Relaxed point defects in Sr4Ti3O10 (I4/mmm)

Each is one defect in a periodic cell, named by the atoms that it adds and removes. Nearby atoms may have rearranged, and its site needn't be the most stable one. Unless it was free, the lattice is the bulk crystal's, which may come from another functional.

One interstitial F atom (FO50Sr20Ti15, net moment 0.9 μB), relaxed in r2SCAN with the lattice free:
86
Lattice="7.8325 3.9162 -0.0002 3.9163 -7.8325 -0.0002 17.6237 -5.8746 -14.1028" pbc="T T T"
O 23.496 -9.797 -14.064
Ti 25.463 -9.79 -14.094
O 21.541 -7.836 -14.064
O 25.452 -7.83 -14.08
Ti 17.623 -5.878 -14.094
O 19.588 -5.875 -14.064
O 25.463 -3.925 -14.079
Sr 19.583 -11.752 -12.159
O 17.625 -9.794 -12.159
O 21.466 -9.831 -12.175
Sr 19.583 -7.841 -12.179
Sr 23.502 -7.828 -12.179
O 17.559 -5.861 -12.162
O 21.618 -5.84 -12.175
Sr 19.584 -3.919 -12.185
Sr 23.502 -3.918 -12.159
O 21.608 -1.978 -12.162
O 19.618 -5.872 -10.352
O 19.55 -1.966 -10.352
O 15.676 -9.803 -10.198
O 19.575 -9.783 -10.198
O 17.618 -7.835 -10.209
O 21.542 -7.835 -10.236
Ti 21.532 -5.871 -10.184
O 13.717 -3.919 -10.209
O 17.611 -3.924 -10.184
O 21.557 -3.914 -10.184
Ti 17.637 -1.965 -10.185
Ti 17.627 -9.793 -10.148
Ti 13.697 -5.871 -10.121
O 15.667 -5.877 -10.052
Ti 17.64 -5.882 -10.122
Sr 15.668 -7.876 -8.358
Sr 19.619 -7.842 -8.413
Sr 11.717 -3.91 -8.413
Sr 15.668 -3.877 -8.358
Sr 19.584 -3.918 -8.422
O 13.373 -5.851 -8.283
O 17.963 -5.903 -8.283
O 13.677 -9.812 -8.237
O 13.709 -1.96 -8.213
O 17.658 -1.941 -8.237
F 15.668 -5.876 -7.058
O 11.751 -7.835 -5.902
O 11.732 -3.886 -5.878
O 15.687 -0.035 -5.878
Sr 13.668 -5.876 -5.757
Sr 17.668 -5.876 -5.757
O 15.693 -3.581 -5.832
O 11.725 -0.339 -5.832
Sr 9.801 -5.842 -5.702
Sr 9.785 -1.995 -5.702
Sr 13.71 -1.96 -5.693
O 15.667 -5.877 -4.063
Ti 11.752 -7.834 -3.966
Ti 15.673 -3.905 -3.993
Ti 11.746 -0.015 -3.994
O 9.792 -7.842 -3.906
O 11.741 -5.886 -3.917
Ti 7.83 -3.928 -3.93
O 9.792 -3.919 -3.88
Ti 11.757 -3.907 -3.931
O 13.714 -3.934 -3.931
O 7.844 -1.952 -3.917
O 9.793 0.005 -3.906
O 13.703 0.012 -3.931
O 7.829 -5.843 -3.763
O 11.756 -1.995 -3.763
O 7.817 -7.902 -1.953
Sr 5.876 -1.959 -1.956
O 7.834 -0.003 -1.956
O 11.767 0.064 -1.953
Sr 9.794 1.954 -1.956
Sr 5.877 -5.876 -1.93
Sr 9.8 -5.877 -1.937
O 11.787 -3.996 -1.94
O 7.797 -3.843 -1.94
Sr 9.787 -1.959 -1.936
O 3.921 -5.882 -0.051
O 7.831 -5.873 -0.051
O 9.792 -3.919 -0.051
Ti 3.917 -3.914 -0.021
Ti 3.922 -0.005 -0.021
O 5.882 0.002 -0.036
Ti 7.836 -0.001 -0.006
O 9.787 -0.009 -0.036
